Relaxed crystal structures

Fe2NiAl (P42/mmc), relaxed in r2SCAN:
{"group": "P4_2/mmc", "cell": {"a": 4.071, "c": 5.664}, "sites": [["Fe", "2e", 0, 0, 0.25], ["Ni", "2f", 0.5, 0.5, 0.25], ["Fe", "2c", 0, 0.5, 0], ["Al", "2d", 0, 0.5, 0.5]]}

Fe2NiAl (P42/mmc), relaxed in PBE:
{"group": "P4_2/mmc", "cell": {"a": 3.983, "c": 5.935}, "sites": [["Fe", "2e", 0, 0, 0.25], ["Ni", "2f", 0.5, 0.5, 0.25], ["Fe", "2c", 0, 0.5, 0], ["Al", "2d", 0, 0.5, 0.5]]}

Co2NiPd (P42/mmc), relaxed in r2SCAN:
{"group": "P4_2/mmc", "cell": {"a": 3.717, "c": 6.911}, "sites": [["Co", "2e", 0, 0, 0.25], ["Pd", "2f", 0.5, 0.5, 0.25], ["Co", "2c", 0, 0.5, 0], ["Ni", "2d", 0, 0.5, 0.5]]}

Co2NiPt (Imma), relaxed in r2SCAN:
{"group": "Imma", "cell": {"a": 5.279, "b": 5.132, "c": 7.143}, "sites": [["Co", "4a", 0, 0, 0], ["Ni", "4b", 0, 0, 0.5], ["Co", "4c", 0.25, 0.25, 0.25], ["Pt", "4d", 0.25, 0.25, 0.75]]}
